Relaxed structures from a DFT study of these cases:
- the reaction C2H3O2* + NH3 → AcOH + NH2* at a full inhibitor layer of acetic acid (bound by AcOH + OH* → C2H3O2* + H2O; 0.7 per nm²) on methylated amorphous SiO2 (a model of SiOCH), with 2.8 Si-CH3 and 1.4 OH per nm²
- NH3 adsorbed on a full inhibitor layer of acetic acid (bound by AcOH + OH* → C2H3O2* + H2O; 0.7 per nm²) on methylated amorphous SiO2 (a model of SiOCH), with 2.8 Si-CH3 and 1.4 OH per nm²

They can include metastable forms and reference structures, such as a clean host or a free molecule. Learned potentials proposed many of the starting structures, and made any amorphous part.

A slab (C6H25NO57Si29), relaxed in r2SCAN+rVV10 with the first 34 atoms held:
118
Lattice="12.0481 0 0 -0.1842 12.0409 0 0 0 27.5" pbc="T T F"
H 6.495 8.504 6
H 1.397 2.37 6.221
H 5.891 4.253 6.189
H 11.44 11.547 6.235
O 0.269 11.591 6.618
O 0.771 2.226 6.933
O 8.161 3.645 7.092
H 10.633 4.226 7.212
Si 6.606 3.958 7.436
Si 6.571 8.685 7.449
Si 0.771 0.764 7.654
O 7.192 10.182 7.743
H 2.94 4.14 7.884
Si 9.444 3.98 8.027
O 5.941 2.668 8.148
O 7.549 7.546 8.092
O 5.076 8.57 8.086
O 2.237 0.405 8.21
O 6.488 5.182 8.481
O 9.145 0.083 8.704
O 11.695 0.874 8.784
O 9.067 5.368 8.81
O 3.884 10.753 8.875
O 9.703 2.679 8.951
Si 7.654 6.183 8.968
Si 7.948 10.878 9
Si 3.326 0.06 9.347
Si 10.2 1.178 9.301
Si 4.285 9.267 9.312
O 8.806 9.659 9.647
O 2.968 8.441 9.835
O 6.863 11.426 10.101
O 5.329 9.28 10.562
O 2.308 11.819 10.685
Si 2.994 4.292 9.338
O 3.003 5.888 9.481
O 4.475 1.159 9.66
Si 5.362 2.515 9.67
O 4.363 3.734 9.991
O 1.774 3.605 10.166
O 7.31 6.467 10.516
Si 2.846 7.026 10.585
O 6.52 2.628 10.82
O 10.296 1.051 10.894
Si 9.207 9.497 11.216
O 1.403 6.798 11.296
O 10.682 10.044 11.5
O 11.719 3.175 11.612
O 4.13 7.041 11.592
Si 1.282 3.3 11.685
O 9.02 7.983 11.725
Si 7.089 11.483 11.71
O 9.033 3.156 11.825
Si 7.683 7.094 11.948
Si 4.973 8.405 11.921
Si 10.422 2.267 11.958
Si 7.578 2.433 12.04
Si 2.015 0.303 12.131
O 7.906 0.859 12.105
O 8.174 10.368 12.096
O 2.013 1.939 12.231
O 0.311 11.883 12.319
O 6.414 7.96 12.518
O 1.649 4.574 12.658
O 5.843 11.275 12.721
Si 1.135 6.127 12.754
Si 11.456 10.642 12.788
O 4.004 9.259 12.887
O 8.02 5.96 13.026
O 11.666 6.156 13.342
O 0.342 9.404 13.257
O 2.725 11.61 13.267
O 10.566 1.707 13.424
O 7.094 2.807 13.547
O 1.907 7.161 13.757
H 9.286 3.864 13.877
O 10.458 11.246 13.919
Si 3.359 10.285 13.971
Si 1.145 8.502 14.339
Si 5.957 11.28 14.378
Si 8.485 5.797 14.577
H 7.007 9.119 14.631
H 8.245 10.352 14.585
Si 10.344 0.656 14.698
O 9.14 4.307 14.722
O 6.29 0.746 14.906
Si 7.385 1.947 14.939
Si 11.281 6.529 14.917
O 2.312 9.461 14.895
O 9.688 6.845 14.954
C 7.256 10.122 14.978
O 4.531 10.771 14.952
O 8.83 1.2 15.062
H 2.039 2.311 15.065
H 6.197 5.525 15.402
O 0.023 7.914 15.353
O 11.663 1.396 15.519
H 6.779 7.174 15.615
H 11.509 4.207 15.711
C 7.061 6.122 15.693
C 0.764 0.824 15.878
C 1.88 1.811 16.024
C 11.842 5.188 16.048
H 0.887 5.196 16.097
H 7.256 10.113 16.072
O 0.711 11.667 16.053
H 9.335 10.789 16.196
H 2.79 1.305 16.335
N 10 11.543 16.332
H 6.09 3.423 16.42
C 7.029 2.874 16.487
H 10.935 11.148 16.476
H 1.599 2.584 16.741
H 7.291 5.918 16.74
H 7.824 3.56 16.764
H 11.466 5.352 17.061
H 9.91 0.029 17.154
H 6.914 2.132 17.282

A slab (C6H25NO57Si29), relaxed in r2SCAN+rVV10 with the first 34 atoms held:
118
Lattice="12.0481 0 0 -0.1842 12.0409 0 0 0 27.5" pbc="T T F"
H 6.495 8.504 6
H 1.397 2.37 6.221
H 5.891 4.253 6.189
H 11.44 11.547 6.235
O 0.269 11.591 6.618
O 0.771 2.226 6.933
O 8.161 3.645 7.092
H 10.633 4.226 7.212
Si 6.606 3.958 7.436
Si 6.571 8.685 7.449
Si 0.771 0.764 7.654
O 7.192 10.182 7.743
H 2.94 4.14 7.884
Si 9.444 3.98 8.027
O 5.941 2.668 8.148
O 7.549 7.546 8.092
O 5.076 8.57 8.086
O 2.237 0.405 8.21
O 6.488 5.182 8.481
O 9.145 0.083 8.704
O 11.695 0.874 8.784
O 9.067 5.368 8.81
O 3.884 10.753 8.875
O 9.703 2.679 8.951
Si 7.654 6.183 8.968
Si 7.948 10.878 9
Si 3.326 0.06 9.347
Si 10.2 1.178 9.301
Si 4.285 9.267 9.312
O 8.806 9.659 9.647
O 2.968 8.441 9.835
O 6.863 11.426 10.101
O 5.329 9.28 10.562
O 2.308 11.819 10.685
Si 3.015 4.295 9.331
O 3.011 5.89 9.465
O 4.475 1.163 9.659
Si 5.365 2.514 9.667
O 4.385 3.746 9.99
O 1.806 3.588 10.151
O 7.306 6.457 10.517
Si 2.85 7.022 10.576
O 6.542 2.628 10.8
O 10.321 1.089 10.905
Si 9.201 9.482 11.216
O 1.405 6.786 11.28
O 11.73 3.259 11.543
O 10.675 10.019 11.507
O 4.136 7.029 11.578
Si 1.305 3.303 11.667
O 9.017 7.967 11.717
Si 7.087 11.468 11.714
Si 10.47 2.335 11.925
O 9.041 3.156 11.878
Si 4.969 8.399 11.919
Si 7.575 2.414 12.03
Si 7.674 7.09 11.95
Si 2 0.279 12.139
O 7.93 0.849 12.064
O 8.168 10.35 12.096
O 1.961 1.916 12.22
O 0.306 11.815 12.304
O 6.41 7.96 12.517
O 1.691 4.567 12.639
Si 1.158 6.112 12.741
O 5.855 11.275 12.741
Si 11.435 10.608 12.808
O 3.99 9.235 12.885
O 8.01 5.967 13.038
O 2.751 11.584 13.23
O 11.696 6.111 13.346
O 0.246 9.35 13.341
O 10.766 1.821 13.42
O 7.054 2.773 13.525
H 9.197 3.887 13.734
O 1.925 7.16 13.731
O 10.371 11.247 13.886
Si 3.347 10.269 13.967
Si 1.139 8.462 14.362
Si 5.942 11.263 14.405
Si 10.277 0.703 14.474
O 9.16 4.27 14.621
Si 8.505 5.769 14.577
H 7.045 9.137 14.734
H 8.257 10.41 14.678
O 8.742 1.024 14.814
O 6.194 0.747 14.921
Si 7.346 1.882 14.896
Si 11.314 6.44 14.93
O 2.284 9.458 14.892
O 9.726 6.788 14.971
C 7.266 10.16 15.045
O 4.523 10.717 14.957
O 0.965 0.049 15.283
H 6.23 5.484 15.431
O 0.084 7.8 15.404
H 11.429 4.109 15.702
C 7.106 6.061 15.73
H 6.834 7.119 15.702
O 11.051 0.93 15.914
H 0.888 4.993 16.024
C 11.845 5.061 16.028
H 10.088 9.759 16.085
H 7.264 10.198 16.137
C 0.266 0.505 16.153
C 7.215 2.783 16.488
H 6.303 3.378 16.538
H 8.072 3.419 16.689
H 7.357 5.81 16.76
N 10.498 9.929 16.998
H 11.531 5.241 17.059
H 11.126 9.146 17.144
H 7.153 2.021 17.269
C 0.657 0.681 17.58
H 1.708 0.441 17.709
H 9.742 9.823 17.666
H 0.447 1.701 17.904
H 0.038 0.006 18.173

A slab (C6H22O57Si29), relaxed in r2SCAN+rVV10 with the first 34 atoms held:
114
Lattice="12.0481 0 0 -0.1842 12.0409 0 0 0 27.5" pbc="T T F"
H 6.495 8.504 6
H 1.397 2.37 6.221
H 5.891 4.253 6.189
H 11.44 11.547 6.235
O 0.269 11.591 6.618
O 0.771 2.226 6.933
O 8.161 3.645 7.092
H 10.633 4.226 7.212
Si 6.606 3.958 7.436
Si 6.571 8.685 7.449
Si 0.771 0.764 7.654
O 7.192 10.182 7.743
H 2.94 4.14 7.884
Si 9.444 3.98 8.027
O 5.941 2.668 8.148
O 7.549 7.546 8.092
O 5.076 8.57 8.086
O 2.237 0.405 8.21
O 6.488 5.182 8.481
O 9.145 0.083 8.704
O 11.695 0.874 8.784
O 9.067 5.368 8.81
O 3.884 10.753 8.875
O 9.703 2.679 8.951
Si 7.654 6.183 8.968
Si 7.948 10.878 9
Si 3.326 0.06 9.347
Si 10.2 1.178 9.301
Si 4.285 9.267 9.312
O 8.806 9.659 9.647
O 2.968 8.441 9.835
O 6.863 11.426 10.101
O 5.329 9.28 10.562
O 2.308 11.819 10.685
Si 3.016 4.299 9.332
O 3.014 5.893 9.472
O 4.473 1.163 9.662
Si 5.369 2.513 9.671
O 4.385 3.744 9.99
O 1.803 3.601 10.155
O 7.304 6.465 10.515
Si 2.851 7.025 10.583
O 6.535 2.622 10.817
O 10.33 1.088 10.904
Si 9.207 9.475 11.208
O 1.411 6.794 11.295
O 10.693 10.011 11.453
O 11.73 3.261 11.554
O 4.136 7.036 11.586
Si 1.302 3.319 11.672
O 9.019 7.964 11.718
Si 7.099 11.464 11.715
Si 10.469 2.333 11.928
O 9.043 3.154 11.868
Si 4.968 8.406 11.92
Si 7.582 2.406 12.042
Si 7.671 7.092 11.952
Si 2.006 0.297 12.131
O 7.945 0.842 12.059
O 8.187 10.351 12.093
O 1.968 1.931 12.217
O 0.312 11.836 12.323
O 6.41 7.971 12.517
O 1.686 4.577 12.65
O 5.873 11.267 12.748
Si 1.158 6.126 12.759
Si 11.447 10.591 12.755
O 3.976 9.255 12.868
O 7.992 5.963 13.035
O 0.301 9.353 13.258
O 2.734 11.621 13.261
O 10.756 1.805 13.42
O 11.696 6.138 13.355
O 7.094 2.743 13.55
H 9.211 3.903 13.716
O 1.934 7.17 13.751
O 10.39 11.209 13.84
Si 3.353 10.286 13.959
Si 1.139 8.484 14.343
Si 5.968 11.245 14.415
Si 10.302 0.655 14.456
O 9.191 4.287 14.602
Si 8.504 5.77 14.573
H 7.025 9.097 14.724
H 8.268 10.339 14.712
O 8.78 0.965 14.843
O 6.235 0.723 14.94
Si 7.395 1.854 14.927
Si 11.295 6.5 14.934
O 9.703 6.82 14.949
O 2.264 9.505 14.883
O 4.528 10.723 14.95
C 7.262 10.11 15.053
O 0.047 7.881 15.37
H 6.248 5.42 15.451
O 11.329 0.687 15.746
C 7.105 6.032 15.733
H 6.798 7.079 15.694
H 11.408 4.203 15.773
H 0.883 5.085 16.047
C 11.841 5.159 16.063
H 7.244 10.128 16.145
C 7.267 2.768 16.504
H 6.34 3.338 16.557
H 8.118 3.415 16.685
C 11.319 1.518 16.823
H 7.377 5.803 16.763
H 1.383 1.596 17
O 10.409 2.264 17.065
H 11.537 5.367 17.091
H 7.242 2.015 17.295
C 0.52 1.366 17.629
H 0.629 0.328 17.946
H 0.492 2.028 18.489

A slab (C4H21NO55Si29), relaxed in r2SCAN+rVV10 with the first 34 atoms held:
110
Lattice="12.0481 0 0 -0.1842 12.0409 0 0 0 27.5" pbc="T T F"
H 6.495 8.504 6
H 1.397 2.37 6.221
H 5.891 4.253 6.189
H 11.44 11.547 6.235
O 0.269 11.591 6.618
O 0.771 2.226 6.933
O 8.161 3.645 7.092
H 10.633 4.226 7.212
Si 6.606 3.958 7.436
Si 6.571 8.685 7.449
Si 0.771 0.764 7.654
O 7.192 10.182 7.743
H 2.94 4.14 7.884
Si 9.444 3.98 8.027
O 5.941 2.668 8.148
O 7.549 7.546 8.092
O 5.076 8.57 8.086
O 2.237 0.405 8.21
O 6.488 5.182 8.481
O 9.145 0.083 8.704
O 11.695 0.874 8.784
O 9.067 5.368 8.81
O 3.884 10.753 8.875
O 9.703 2.679 8.951
Si 7.654 6.183 8.968
Si 7.948 10.878 9
Si 3.326 0.06 9.347
Si 10.2 1.178 9.301
Si 4.285 9.267 9.312
O 8.806 9.659 9.647
O 2.968 8.441 9.835
O 6.863 11.426 10.101
O 5.329 9.28 10.562
O 2.308 11.819 10.685
Si 3.012 4.296 9.332
O 3.01 5.892 9.469
O 4.474 1.163 9.662
Si 5.366 2.514 9.669
O 4.381 3.743 9.99
O 1.798 3.599 10.153
O 7.305 6.465 10.516
Si 2.85 7.023 10.58
O 6.539 2.629 10.805
O 10.318 1.081 10.903
Si 9.204 9.483 11.212
O 1.409 6.795 11.291
O 10.684 10.026 11.474
O 11.726 3.246 11.553
O 4.137 7.032 11.582
Si 1.296 3.312 11.67
O 9.018 7.97 11.72
Si 7.091 11.466 11.715
Si 10.465 2.317 11.94
O 9.042 3.149 11.88
Si 4.968 8.402 11.918
Si 7.575 2.415 12.038
Si 7.674 7.093 11.951
Si 2.008 0.295 12.132
O 7.921 0.848 12.072
O 8.182 10.357 12.096
O 1.973 1.929 12.217
O 0.317 11.833 12.33
O 6.409 7.966 12.518
O 1.681 4.574 12.645
O 5.861 11.254 12.741
Si 1.157 6.122 12.752
Si 11.438 10.604 12.778
O 3.971 9.246 12.867
O 8.003 5.962 13.031
O 0.285 9.354 13.276
O 2.736 11.617 13.264
O 10.756 1.793 13.424
O 11.694 6.134 13.351
O 7.058 2.773 13.534
O 1.931 7.168 13.745
H 9.21 3.881 13.754
O 10.416 11.228 13.887
Si 3.355 10.279 13.957
Si 1.136 8.479 14.343
Si 5.965 11.246 14.406
Si 10.318 0.678 14.528
O 9.164 4.279 14.634
Si 8.497 5.773 14.573
H 7.081 9.124 14.697
H 8.283 10.404 14.74
O 8.776 1.054 14.844
O 6.222 0.731 14.915
Si 7.365 1.878 14.903
Si 11.297 6.489 14.929
O 2.261 9.503 14.883
O 4.532 10.711 14.948
O 9.706 6.809 14.955
C 7.277 10.137 15.051
H 6.225 5.466 15.427
O 0.056 7.86 15.378
H 11.462 4.166 15.696
C 7.092 6.06 15.719
H 6.805 7.113 15.676
N 11.192 0.738 15.964
C 11.835 5.128 16.047
H 12.04 0.213 16.095
H 0.878 5.093 16.086
H 7.234 10.134 16.143
C 7.194 2.783 16.49
H 6.265 3.352 16.528
H 11.111 1.501 16.614
H 8.028 3.448 16.695
H 7.343 5.828 16.754
H 11.473 5.296 17.063
H 7.146 2.026 17.276
